Relaxed structures from a DFT study of these cases:
- Ni on Si's site in Mo3Si (Pm-3n)
- Ni on Mo's site in Mo3Si (Pm-3n)

They can include metastable forms and reference structures, such as a clean host or a free molecule. Learned potentials proposed many of the starting structures, and made any amorphous part.

A periodic cell (Mo162NiSi53), relaxed in r2SCAN:
216
Lattice="14.6531 0 0 0 14.6531 0 0 0 14.6531" pbc="T T T"
Ni 0 0 0
Si 4.856 0 0
Si 9.797 0 0
Mo 1.227 2.429 0
Mo 3.659 2.448 0
Mo 6.104 2.437 0
Mo 8.549 2.437 0
Mo 10.994 2.448 0
Mo 13.426 2.429 0
Si 0 4.856 0
Si 4.884 4.883 0
Si 9.769 4.883 0
Mo 1.219 7.327 0
Mo 3.662 7.327 0
Mo 6.105 7.327 0
Mo 8.548 7.327 0
Mo 10.991 7.327 0
Mo 13.434 7.327 0
Si 0 9.797 0
Si 4.884 9.77 0
Si 9.769 9.77 0
Mo 1.227 12.224 0
Mo 3.659 12.205 0
Mo 6.104 12.216 0
Mo 8.549 12.216 0
Mo 10.994 12.205 0
Mo 13.426 12.224 0
Mo 2.429 0 1.227
Mo 7.327 0 1.219
Mo 12.224 0 1.227
Mo 2.442 4.886 1.221
Mo 7.327 4.885 1.221
Mo 12.211 4.886 1.221
Mo 2.442 9.767 1.221
Mo 7.327 9.768 1.221
Mo 12.211 9.767 1.221
Mo 0 1.227 2.429
Mo 4.886 1.221 2.442
Mo 9.767 1.221 2.442
Si 2.441 2.441 2.441
Si 7.327 2.443 2.441
Si 12.212 2.441 2.441
Mo 0 3.659 2.448
Mo 4.885 3.664 2.442
Mo 9.768 3.664 2.442
Mo 0 6.104 2.437
Mo 4.884 6.106 2.442
Mo 9.769 6.106 2.442
Si 2.441 7.327 2.443
Si 7.327 7.327 2.441
Si 12.212 7.327 2.443
Mo 0 8.549 2.437
Mo 4.884 8.547 2.442
Mo 9.769 8.547 2.442
Mo 0 10.994 2.448
Mo 4.885 10.989 2.442
Mo 9.768 10.989 2.442
Si 2.441 12.212 2.441
Si 7.327 12.21 2.441
Si 12.212 12.212 2.441
Mo 0 13.426 2.429
Mo 4.886 13.432 2.442
Mo 9.767 13.432 2.442
Mo 2.448 0 3.659
Mo 7.327 0 3.662
Mo 12.205 0 3.659
Mo 2.442 4.885 3.664
Mo 7.327 4.886 3.663
Mo 12.211 4.885 3.664
Mo 2.442 9.768 3.664
Mo 7.327 9.767 3.663
Mo 12.211 9.768 3.664
Si 0 0 4.856
Si 4.883 0 4.884
Si 9.77 0 4.884
Mo 1.221 2.442 4.886
Mo 3.664 2.442 4.885
Mo 6.106 2.442 4.884
Mo 8.547 2.442 4.884
Mo 10.989 2.442 4.885
Mo 13.432 2.442 4.886
Si 0 4.884 4.883
Si 4.884 4.884 4.884
Si 9.769 4.884 4.884
Mo 1.221 7.327 4.885
Mo 3.663 7.327 4.886
Mo 6.105 7.327 4.884
Mo 8.548 7.327 4.884
Mo 10.99 7.327 4.886
Mo 13.432 7.327 4.885
Si 0 9.769 4.883
Si 4.884 9.769 4.884
Si 9.769 9.769 4.884
Mo 1.221 12.211 4.886
Mo 3.664 12.211 4.885
Mo 6.106 12.211 4.884
Mo 8.547 12.211 4.884
Mo 10.989 12.211 4.885
Mo 13.432 12.211 4.886
Mo 2.437 0 6.104
Mo 7.327 0 6.105
Mo 12.216 0 6.104
Mo 2.442 4.884 6.106
Mo 7.327 4.884 6.105
Mo 12.211 4.884 6.106
Mo 2.442 9.769 6.106
Mo 7.327 9.769 6.105
Mo 12.211 9.769 6.106
Mo 0 1.219 7.327
Mo 4.885 1.221 7.327
Mo 9.768 1.221 7.327
Si 2.443 2.441 7.327
Si 7.327 2.441 7.327
Si 12.21 2.441 7.327
Mo 0 3.662 7.327
Mo 4.886 3.663 7.327
Mo 9.767 3.663 7.327
Mo 0 6.105 7.327
Mo 4.884 6.105 7.327
Mo 9.769 6.105 7.327
Si 2.441 7.327 7.327
Si 7.327 7.327 7.327
Si 12.212 7.327 7.327
Mo 0 8.548 7.327
Mo 4.884 8.548 7.327
Mo 9.769 8.548 7.327
Mo 0 10.991 7.327
Mo 4.886 10.99 7.327
Mo 9.767 10.99 7.327
Si 2.443 12.212 7.327
Si 7.327 12.212 7.327
Si 12.21 12.212 7.327
Mo 0 13.434 7.327
Mo 4.885 13.432 7.327
Mo 9.768 13.432 7.327
Mo 2.437 0 8.549
Mo 7.327 0 8.548
Mo 12.216 0 8.549
Mo 2.442 4.884 8.547
Mo 7.327 4.884 8.548
Mo 12.211 4.884 8.547
Mo 2.442 9.769 8.547
Mo 7.327 9.769 8.548
Mo 12.211 9.769 8.547
Si 0 0 9.797
Si 4.883 0 9.769
Si 9.77 0 9.769
Mo 1.221 2.442 9.767
Mo 3.664 2.442 9.768
Mo 6.106 2.442 9.769
Mo 8.547 2.442 9.769
Mo 10.989 2.442 9.768
Mo 13.432 2.442 9.767
Si 0 4.884 9.77
Si 4.884 4.884 9.769
Si 9.769 4.884 9.769
Mo 1.221 7.327 9.768
Mo 3.663 7.327 9.767
Mo 6.105 7.327 9.769
Mo 8.548 7.327 9.769
Mo 10.99 7.327 9.767
Mo 13.432 7.327 9.768
Si 0 9.769 9.77
Si 4.884 9.769 9.769
Si 9.769 9.769 9.769
Mo 1.221 12.211 9.767
Mo 3.664 12.211 9.768
Mo 6.106 12.211 9.769
Mo 8.547 12.211 9.769
Mo 10.989 12.211 9.768
Mo 13.432 12.211 9.767
Mo 2.448 0 10.994
Mo 7.327 0 10.991
Mo 12.205 0 10.994
Mo 2.442 4.885 10.989
Mo 7.327 4.886 10.99
Mo 12.211 4.885 10.989
Mo 2.442 9.768 10.989
Mo 7.327 9.767 10.99
Mo 12.211 9.768 10.989
Mo 0 1.227 12.224
Mo 4.886 1.221 12.211
Mo 9.767 1.221 12.211
Si 2.441 2.441 12.212
Si 7.327 2.443 12.212
Si 12.212 2.441 12.212
Mo 0 3.659 12.205
Mo 4.885 3.664 12.211
Mo 9.768 3.664 12.211
Mo 0 6.104 12.216
Mo 4.884 6.106 12.211
Mo 9.769 6.106 12.211
Si 2.441 7.327 12.21
Si 7.327 7.327 12.212
Si 12.212 7.327 12.21
Mo 0 8.549 12.216
Mo 4.884 8.547 12.211
Mo 9.769 8.547 12.211
Mo 0 10.994 12.205
Mo 4.885 10.989 12.211
Mo 9.768 10.989 12.211
Si 2.441 12.212 12.212
Si 7.327 12.21 12.212
Si 12.212 12.212 12.212
Mo 0 13.426 12.224
Mo 4.886 13.432 12.211
Mo 9.767 13.432 12.211
Mo 2.429 0 13.426
Mo 7.327 0 13.434
Mo 12.224 0 13.426
Mo 2.442 4.886 13.432
Mo 7.327 4.885 13.432
Mo 12.211 4.886 13.432
Mo 2.442 9.767 13.432
Mo 7.327 9.768 13.432
Mo 12.211 9.767 13.432

A periodic cell (Mo161NiSi54), relaxed in r2SCAN:
216
Lattice="14.6531 0 0 0 14.6531 0 0 0 14.6531" pbc="T T T"
Si 0.005 0 -0.001
Si 4.879 0 -0.001
Si 9.769 0 0.003
Mo 1.22 2.444 0.008
Mo 3.664 2.444 0.008
Mo 6.104 2.441 -0.001
Mo 8.547 2.44 0.002
Mo 10.991 2.44 0.002
Mo 13.433 2.441 -0.001
Si 0 4.885 -0.001
Si 4.885 4.885 -0.001
Si 9.769 4.883 0.001
Mo 1.223 7.327 0.001
Mo 3.662 7.327 0.001
Mo 6.105 7.327 0.003
Mo 8.547 7.327 0.001
Mo 10.99 7.327 0.001
Mo 13.432 7.327 0.003
Si 0 9.768 -0.001
Si 4.885 9.768 -0.001
Si 9.769 9.77 0.001
Mo 1.22 12.209 0.008
Mo 3.664 12.209 0.008
Mo 6.104 12.212 -0.001
Mo 8.547 12.213 0.002
Mo 10.991 12.213 0.002
Mo 13.433 12.212 -0.001
Mo 2.442 0 1.222
Mo 7.321 0 1.225
Mo 12.217 0 1.225
Mo 2.442 4.873 1.222
Mo 7.325 4.883 1.222
Mo 12.212 4.883 1.222
Mo 2.442 9.78 1.222
Mo 7.325 9.77 1.222
Mo 12.212 9.77 1.222
Mo 0.009 1.22 2.436
Mo 4.875 1.22 2.436
Mo 9.769 1.22 2.447
Si 7.321 2.441 2.445
Si 12.216 2.441 2.445
Mo 0.007 3.665 2.44
Mo 4.878 3.665 2.44
Mo 9.769 3.662 2.442
Mo 0 6.104 2.443
Mo 4.884 6.104 2.443
Mo 9.769 6.105 2.443
Si 2.442 7.327 2.439
Si 7.326 7.327 2.443
Si 12.212 7.327 2.443
Mo 0 8.549 2.443
Mo 4.884 8.549 2.443
Mo 9.769 8.548 2.443
Mo 0.007 10.988 2.44
Mo 4.878 10.988 2.44
Mo 9.769 10.991 2.442
Si 7.321 12.212 2.445
Si 12.216 12.212 2.445
Mo 0.009 13.433 2.436
Mo 4.875 13.433 2.436
Mo 9.769 13.433 2.447
Si 2.442 2.391 2.467
Si 2.442 12.262 2.467
Ni 2.442 0 3.663
Mo 7.319 0 3.666
Mo 12.219 0 3.666
Mo 2.442 4.876 3.661
Mo 7.324 4.882 3.663
Mo 12.214 4.882 3.663
Mo 2.442 9.777 3.661
Mo 7.324 9.771 3.663
Mo 12.214 9.771 3.663
Si 0.051 0 4.859
Si 4.833 0 4.859
Si 9.769 0 4.888
Mo 1.223 2.433 4.891
Mo 3.662 2.433 4.891
Mo 6.107 2.435 4.886
Mo 8.546 2.442 4.884
Mo 10.991 2.442 4.884
Mo 13.43 2.435 4.886
Si 0.001 4.879 4.882
Si 4.883 4.879 4.882
Si 9.769 4.884 4.883
Mo 1.222 7.327 4.88
Mo 3.663 7.327 4.88
Mo 6.104 7.327 4.884
Mo 8.547 7.327 4.884
Mo 10.991 7.327 4.884
Mo 13.433 7.327 4.884
Si 0.001 9.774 4.882
Si 4.883 9.774 4.882
Si 9.769 9.769 4.883
Mo 1.223 12.22 4.891
Mo 3.662 12.22 4.891
Mo 6.107 12.218 4.886
Mo 8.546 12.211 4.884
Mo 10.991 12.211 4.884
Mo 13.43 12.218 4.886
Mo 2.442 0 6.104
Mo 7.315 0 6.105
Mo 12.223 0 6.105
Mo 2.442 4.878 6.101
Mo 7.325 4.883 6.105
Mo 12.212 4.883 6.105
Mo 2.442 9.775 6.101
Mo 7.325 9.77 6.105
Mo 12.212 9.77 6.105
Mo 4.887 1.222 7.319
Mo 9.769 1.219 7.325
Mo 14.651 1.222 7.319
Si 2.442 2.437 7.328
Si 7.327 2.443 7.328
Si 12.21 2.443 7.328
Mo 0.001 3.662 7.327
Mo 4.884 3.662 7.327
Mo 9.769 3.663 7.323
Mo 0.002 6.104 7.324
Mo 4.882 6.104 7.324
Mo 9.769 6.105 7.326
Si 2.442 7.327 7.324
Si 7.325 7.327 7.326
Si 12.212 7.327 7.326
Mo 0.002 8.549 7.324
Mo 4.882 8.549 7.324
Mo 9.769 8.548 7.326
Mo 0.001 10.991 7.327
Mo 4.884 10.991 7.327
Mo 9.769 10.99 7.323
Si 2.442 12.216 7.328
Si 7.327 12.21 7.328
Si 12.21 12.21 7.328
Mo 4.887 13.431 7.319
Mo 9.769 13.434 7.325
Mo 14.651 13.431 7.319
Mo 2.442 0 8.532
Mo 7.327 0 8.547
Mo 12.211 0 8.547
Mo 2.442 4.881 8.546
Mo 7.326 4.885 8.547
Mo 12.211 4.885 8.547
Mo 2.442 9.772 8.546
Mo 7.326 9.768 8.547
Mo 12.211 9.768 8.547
Si 0.003 0 9.762
Si 4.881 0 9.762
Si 9.769 0 9.769
Mo 1.221 2.439 9.767
Mo 3.663 2.439 9.767
Mo 6.105 2.441 9.769
Mo 8.547 2.442 9.769
Mo 10.99 2.442 9.769
Mo 13.433 2.441 9.769
Si 0 4.884 9.768
Si 4.884 4.884 9.768
Si 9.769 4.883 9.768
Mo 1.222 7.327 9.768
Mo 3.663 7.327 9.768
Mo 6.105 7.327 9.768
Mo 8.547 7.327 9.769
Mo 10.99 7.327 9.769
Mo 13.432 7.327 9.768
Si 0 9.77 9.768
Si 4.884 9.77 9.768
Si 9.769 9.77 9.768
Mo 1.221 12.215 9.767
Mo 3.663 12.215 9.767
Mo 6.105 12.213 9.769
Mo 8.547 12.211 9.769
Mo 10.99 12.211 9.769
Mo 13.433 12.213 9.769
Mo 2.442 0 10.99
Mo 7.326 0 10.991
Mo 12.211 0 10.991
Mo 2.442 4.884 10.988
Mo 7.327 4.884 10.99
Mo 12.211 4.884 10.99
Mo 2.442 9.769 10.988
Mo 7.327 9.769 10.99
Mo 12.211 9.769 10.99
Mo 0.004 1.221 12.212
Mo 4.881 1.221 12.212
Mo 9.769 1.22 12.212
Si 2.442 2.439 12.218
Si 7.326 2.442 12.211
Si 12.212 2.442 12.211
Mo 0.002 3.662 12.211
Mo 4.883 3.662 12.211
Mo 9.769 3.663 12.212
Mo 0 6.105 12.211
Mo 4.884 6.105 12.211
Mo 9.769 6.105 12.21
Si 2.442 7.327 12.211
Si 7.325 7.327 12.212
Si 12.212 7.327 12.212
Mo 0 8.548 12.211
Mo 4.884 8.548 12.211
Mo 9.769 8.548 12.21
Mo 0.002 10.991 12.211
Mo 4.883 10.991 12.211
Mo 9.769 10.99 12.212
Si 2.442 12.214 12.218
Si 7.326 12.211 12.211
Si 12.212 12.211 12.211
Mo 0.004 13.432 12.212
Mo 4.881 13.432 12.212
Mo 9.769 13.433 12.212
Mo 2.442 0 13.447
Mo 7.323 0 13.434
Mo 12.214 0 13.434
Mo 2.442 4.885 13.433
Mo 7.327 4.884 13.433
Mo 12.21 4.884 13.433
Mo 2.442 9.768 13.433
Mo 7.327 9.769 13.433
Mo 12.21 9.769 13.433
